Relaxed crystal structures

Bi2MgTe4 (Fd-3m), relaxed in r2SCAN+rVV10:
{"group": "Fd-3m", "origin": 2, "cell": {"a": 12.643}, "sites": [["Mg", "8a", 0.125, 0.125, 0.125], ["Bi", "16d", 0.5, 0.5, 0.5], ["Te", "32e", 0.2529, 0.2529, 0.2529]]}

Bi2MgTe4 (C2/m), relaxed in r2SCAN+rVV10:
{"group": "C2/m", "cell": {"a": 14.345, "b": 4.352, "c": 16.414, "beta": 115.66}, "sites": [["Mg", "2a", 0, 0, 0], ["Mg", "2d", 0, 0.5, 0.5], ["Bi", "4i", 0.349, 0, 0.1237], ["Bi", "4i", 0.7186, 0, 0.3633], ["Te", "4i", 0.0114, 0, 0.1831], ["Te", "4i", 0.1138, 0, 0.4526], ["Te", "4i", 0.6592, 0, 0.0618], ["Te", "4i", 0.3373, 0, 0.3202]]}

Bi2MgTe4 (C2/m), relaxed in r2SCAN+rVV10:
{"group": "C2/m", "cell": {"a": 14.363, "b": 4.329, "c": 7.67, "beta": 100.19}, "sites": [["Mg", "2a", 0, 0, 0], ["Bi", "4i", 0.7354, 0, 0.2462], ["Te", "4i", 0.1149, 0, 0.3681], ["Te", "4i", 0.3841, 0, 0.1176]]}

Bi2MgTe4 (Cmc21), relaxed in r2SCAN+rVV10:
{"group": "Cmc2_1", "cell": {"a": 4.34, "b": 14.353, "c": 14.995}, "sites": [["Mg", "4a", 0, 0.8733, 0.997], ["Bi", "4a", 0, 0.1654, 0.1222], ["Bi", "4a", 0, 0.5888, 0.8632], ["Te", "4a", 0, 0.8009, 0.177], ["Te", "4a", 0, 0.9497, 0.818], ["Te", "4a", 0, 0.5109, 0.0446], ["Te", "4a", 0, 0.2432, 0.9396]]}

Bi4Mg3Te9 (C2/m), relaxed in r2SCAN+rVV10:
{"group": "C2/m", "cell": {"a": 14.241, "b": 4.339, "c": 16.762, "beta": 100.83}, "sites": [["Mg", "4i", 0.1509, 0, 0.0547], ["Mg", "2d", 0, 0.5, 0.5], ["Bi", "4i", 0.4514, 0, 0.1716], ["Bi", "4i", 0.7509, 0, 0.3731], ["Te", "4i", 0.1032, 0, 0.2189], ["Te", "4i", 0.1297, 0, 0.4605], ["Te", "4i", 0.7935, 0, 0.104], ["Te", "4i", 0.3887, 0, 0.3402], ["Te", "2b", 0, 0.5, 0]]}

Bi2MgTe4 (C2/m), relaxed in r2SCAN+rVV10:
{"group": "I2/m", "cell": {"a": 7.616, "b": 4.338, "c": 13.995, "beta": 91.94}, "sites": [["Mg", "2a", 0, 0, 0], ["Bi", "4i", 0.9841, 0, 0.2626], ["Te", "4i", 0.3449, 0, 0.3812], ["Te", "4i", 0.3321, 0, 0.8883]]}

BaMg2Bi2 (P-3m1), relaxed in r2SCAN:
{"group": "P-3m1", "cell": {"a": 4.886, "c": 8.299}, "sites": [["Ba", "1a", 0, 0, 0], ["Mg", "2d", "1/3", "2/3", 0.6219], ["Bi", "2d", "1/3", "2/3", 0.2654]]}

Bi2MgTe4 (C2/m), relaxed in r2SCAN+rVV10:
{"group": "C2/m", "cell": {"a": 14.348, "b": 4.342, "c": 23.089, "beta": 104.31}, "sites": [["Mg", "4i", 0.1158, 0, 0.1709], ["Mg", "2d", 0, 0.5, 0.5], ["Bi", "4i", 0.4359, 0, 0.25], ["Bi", "4i", 0.7509, 0, 0.4096], ["Bi", "4i", 0.7955, 0, 0.0848], ["Te", "4i", 0.084, 0, 0.291], ["Te", "4i", 0.1249, 0, 0.4687], ["Te", "4i", 0.7602, 0, 0.2081], ["Te", "4i", 0.3792, 0, 0.3807], ["Te", "4i", 0.1466, 0, 0.0455], ["Te", "4i", 0.4728, 0, 0.1278]]}

Bi2MgTe4 (C2/m), relaxed in r2SCANh:
{"group": "C2/m", "cell": {"a": 14.456, "b": 4.353, "c": 23.609, "beta": 103.69}, "sites": [["Mg", "4i", 0.1197, 0, 0.1709], ["Mg", "2d", 0, 0.5, 0.5], ["Bi", "4i", 0.4411, 0, 0.2494], ["Bi", "4i", 0.7579, 0, 0.4128], ["Bi", "4i", 0.7971, 0, 0.0858], ["Te", "4i", 0.0856, 0, 0.2888], ["Te", "4i", 0.1243, 0, 0.4692], ["Te", "4i", 0.7628, 0, 0.205], ["Te", "4i", 0.3813, 0, 0.3823], ["Te", "4i", 0.152, 0, 0.0481], ["Te", "4i", 0.4765, 0, 0.1313]]}
